Relaxed structures: amorphous Si42Al30B28 oxide

A learned potential made each cell by melting and quenching, and DFT then relaxed it at 0 K.

A cell of the glass, with its volume free (Al12B10O65Si16), relaxed in r2SCAN+rVV10:
103
Lattice="10.9108 0 0 0 10.9108 0 0 0 10.9108" pbc="T T T"
O 7.3 5.966 0.044
O 4.677 1.99 0.217
Al 4.026 5.975 0.253
Si 10.471 3.359 0.407
O 9.089 8.461 0.604
O 5.729 4.038 0.937
O 3.316 4.563 1.122
O 3.447 10.646 1.141
Si 6.516 5.386 1.299
Si 4.369 3.15 1.392
O 9.397 2.63 1.451
O 0.856 3.54 1.456
O 5.178 6.436 1.613
O 2.825 2.224 1.739
B 1.534 2.318 1.716
O 0.742 1.146 1.813
O 1.123 9.172 2.027
Al 1.872 10.665 1.992
Al 1.888 4.957 2.107
O 1.008 6.417 2.092
O 9.206 10.524 2.148
Si 8.986 8.956 2.193
Al 9.865 1.139 2.457
O 7.536 5.14 2.518
O 4.47 8.53 2.654
Al 4.422 10.209 2.687
Al 8.363 3.665 2.847
Si 0.697 7.839 2.798
O 7.527 8.544 2.806
O 4.847 2.812 2.914
B 4.738 7.211 2.927
O 10.008 8.024 3.028
O 5.677 0.338 3.151
O 7.445 2.281 3.295
O 2.117 4.132 3.547
O 2.821 10.748 3.472
O 3.604 6.488 3.584
Si 5.928 1.848 3.658
O 5.925 7.062 3.845
B 7.109 7.803 3.846
O 9.622 4 3.988
O 10.204 1.45 4.1
O 1.406 7.845 4.27
Si 2.634 6.959 4.798
B 2.749 10.848 4.828
Si 10.149 2.796 4.952
O 5.593 4.604 5.041
Si 2.005 4.025 5.094
O 7.722 7.487 5.053
O 5.58 2.067 5.272
Al 6.443 6.054 5.364
O 3.945 10.568 5.421
O 1.621 0.313 5.48
O 0.698 3.245 5.552
O 1.916 5.637 5.638
O 3.282 3.307 5.738
Si 4.913 3.427 5.863
O 3.387 7.787 5.965
O 7.244 9.839 6.174
O 9.24 2.772 6.3
O 7.866 5.386 6.431
Al 8.12 8.381 6.574
O 5.563 6.666 6.732
B 4.149 10.85 6.748
O 9.779 8.407 6.863
Al 9.243 4.307 7
Si 1.521 0.231 7.118
O 5.392 0.15 7.209
B 0.134 8.699 7.213
B 6.516 10.279 7.199
Si 4.203 7.242 7.256
O 1.091 7.755 7.336
O 4.952 3.733 7.509
Al 1.341 6.076 7.542
O 0.464 10.022 7.521
O 3.074 0.013 7.585
O 10.74 5.089 7.584
B 7.86 5.897 7.725
O 1.104 1.623 7.835
O 3.222 5.906 7.778
O 7.606 7.191 8.057
O 4.426 8.381 8.379
O 6.803 9.735 8.448
Si 3.923 4.494 8.513
O 8.509 4.993 8.557
O 2.605 3.564 8.897
Si 1.655 2.251 9.212
Al 10.152 5.581 9.294
Si 5.494 9.241 9.318
O 1.019 6.105 9.425
O 4.639 5.23 9.719
O 9.44 7.195 9.701
O 4.743 10.532 9.897
O 2.466 1.116 10.044
Al 7.603 7.338 9.994
O 0.297 2.567 10.093
B 1.462 7.063 10.347
O 6.2 8.29 10.382
Si 3.868 0.656 10.742
B 10.061 7.915 10.696
O 9.978 4.749 10.812
O 2.715 7.068 10.824
O 0.494 7.991 10.771

A cell of the glass, with its volume free (Al11B11O63Si15), relaxed in r2SCAN+rVV10:
100
Lattice="10.879 0 0 0 10.879 0 0 0 10.879" pbc="T T T"
O 9.033 5.505 0.11
O 1.119 5.522 0.157
O 10.187 0.749 0.34
B 5.716 1.676 0.281
O 4.385 1.686 0.508
O 1.161 9.582 0.636
O 10.548 3.288 0.81
O 2.225 7.582 0.923
O 3.278 4.06 0.98
Al 10.417 4.994 1.032
O 7.089 7.01 0.975
Si 3.756 8.24 1.035
B 1.041 8.33 1.044
O 6.617 1.503 1.26
Al 2.732 5.698 1.253
O 4.343 6.757 1.443
Al 0.231 10.783 1.464
O 10.81 7.767 1.659
Al 5.945 6.376 2.104
O 3.836 9.428 2.074
O 7.228 10.173 2.343
B 9.936 8.571 2.414
O 1.573 0.515 2.579
Si 7.278 0.919 2.598
O 10.188 9.867 2.618
O 8.755 1.521 2.773
O 10.638 5.171 2.762
O 2.335 5.733 2.921
O 5.81 4.918 3.025
O 8.796 8.03 2.986
Si 7.415 8.827 3.215
Al 2.983 10.398 3.186
O 6.217 7.689 3.321
B 1.215 1.597 3.435
Si 0.983 5.512 3.729
O 10.838 1.861 3.791
B 9.464 1.883 3.917
O 2.313 2.23 3.88
O 6.484 1.244 4.011
O 2.154 9.286 4.353
Si 5.287 4.798 4.545
O 0.697 6.93 4.531
O 4.167 10.708 4.484
O 6.989 9.332 4.745
O 3.954 3.93 4.778
O 1.296 4.438 4.937
Al 5.861 10.728 4.992
O 8.859 2.215 5.066
Si 2.485 3.355 5.068
Si 1.076 8.328 5.12
O 5.111 6.248 5.209
Al 5.9 7.769 5.188
O 6.444 3.959 5.44
O 10.614 9.106 5.536
Al 7.227 2.279 5.643
Al 3.269 9.741 5.84
O 4.897 9.01 6.162
O 6.732 0.614 6.358
O 2.431 2.54 6.459
O 2.055 8.287 6.512
O 2.633 0.168 6.736
B 3.146 1.423 6.899
O 6.657 7.653 6.885
Si 9.844 8.864 6.948
B 6.646 4.309 6.984
O 9.24 7.363 6.972
O 7.676 5.254 7.14
O 8.686 9.929 7.063
O 6.963 2.911 7.392
O 4.375 1.596 7.45
B 5.644 8.558 7.526
Si 7.879 6.761 7.616
Si 7.385 10.66 7.624
O 5.381 4.56 7.674
Si 1.49 8.212 8.1
O 0.101 9.025 8.107
O 6.232 9.677 8.15
Al 5.342 2.744 8.272
O 4.745 7.827 8.332
O 1.156 6.7 8.535
O 7.977 0.724 8.772
O 1.54 4.129 8.822
O 2.667 8.837 8.979
O 10.829 2.417 9.22
O 7.852 7.05 9.196
Al 4.868 5.187 9.286
B 3.946 8.431 9.273
B 1.196 2.915 9.383
O 4.303 3.487 9.543
Si 1.756 5.56 9.515
B 7.615 1.71 9.61
O 6.202 1.854 9.829
O 3.333 5.945 9.765
O 2.095 2.245 10.195
O 6.325 5.235 10.209
O 8.439 2.487 10.288
O 4.417 8.68 10.52
Si 10.023 2.221 10.643
Si 7.625 6.16 10.585
Si 3.448 2.898 10.81

A cell of the glass, with its volume free (Al12B10O65Si16), relaxed in r2SCAN+rVV10:
103
Lattice="10.7476 0 0 0 10.7476 0 0 0 10.7476" pbc="T T T"
O 2.217 2.773 0.202
O 6.022 7.964 0.184
O 0.087 0.185 0.435
Si 3.69 2.214 0.413
O 4.839 3.356 0.672
Si 5.171 4.92 0.689
O 3.67 5.678 0.76
O 7.883 10.283 0.799
O 8.727 3.621 0.969
O 5.191 10.374 1.035
O 8.226 7.732 1.315
Al 6.753 9 1.363
O 3.6 1.27 1.743
B 10.508 0.472 1.803
B 4.449 0.239 2.013
O 5.854 5.399 2.058
B 3.147 5.809 2.107
O 9.934 1.619 2.162
O 10.555 6.949 2.405
O 2.655 6.967 2.477
Al 9.14 3.075 2.558
Si 9.002 7.27 2.656
O 3.148 4.631 2.812
O 0.123 10.294 2.777
O 7.335 3.454 3.028
O 8.221 5.885 3.089
O 6.532 9 3.109
Si 6.871 5.066 3.265
O 6.972 0.873 3.396
Al 1.192 7.098 3.395
O 4.584 10.708 3.368
O 4.931 2.588 3.748
Si 6.475 2.327 3.923
O 9.908 3.808 3.936
B 2.335 4.391 3.878
Si 6.122 10.297 3.911
O 2.134 0.67 4.011
O 8.996 8.209 4.027
O 1.269 5.31 4.062
Si 0.953 10.389 4.178
O 1.422 8.693 4.286
Al 3.548 1.636 4.361
O 2.451 3.306 4.688
O 6.165 5.178 4.684
Si 10.621 4.807 4.939
O 7.209 2.585 5.315
O 9.93 6.202 5.302
B 2.408 8.351 5.316
Si 8.943 7.5 5.496
O 6.121 10.35 5.53
O 3.273 9.293 5.665
O 0.222 10.629 5.651
O 2.297 7.091 5.774
O 7.462 7.051 5.848
O 4.191 1.334 5.971
Si 6.342 5.931 6.155
O 0.529 4.257 6.299
O 1.514 1.905 6.484
Si 1.943 3.461 6.494
B 7.531 2.205 6.567
O 4.999 6.648 6.578
Si 5.427 0.596 6.665
O 3.244 4.545 6.665
O 9.467 8.384 6.748
Si 0.856 0.565 7.025
O 8.737 2.461 7.083
Al 3.376 6.513 7.094
O 6.579 1.543 7.322
O 6.875 4.906 7.282
Al 3.362 9.656 7.354
O 1.857 10.346 7.779
O 4.823 10.448 7.887
B 3.471 4.258 8.143
O 3.287 8.077 8.155
O 2.187 3.441 8.272
Si 9.469 7.998 8.344
O 10.654 0.99 8.411
O 10.442 6.714 8.517
O 4.639 3.679 8.56
Al 6.249 4.244 8.735
O 3.22 5.619 8.709
Al 9.048 2.366 8.755
O 8.033 7.713 8.979
O 10.114 9.272 9.166
O 10.278 3.557 9.275
B 3.079 8.438 9.503
O 7.676 3.399 9.555
Al 10.228 5.395 9.559
O 6.506 0.028 9.654
Si 10.207 0.002 9.716
O 8.722 0.83 9.747
Al 1.241 3.448 9.744
O 3.711 9.545 9.943
O 4.229 1.302 9.959
Si 4.928 10.593 10.001
O 6.09 5.388 10.183
Al 2.46 6.112 10.198
O 8.627 5.502 10.327
O 2.233 7.776 10.292
B 7.628 0.113 10.396
O 1.04 5.135 10.376
Al 7.376 7 10.43
B 8.297 4.15 10.604
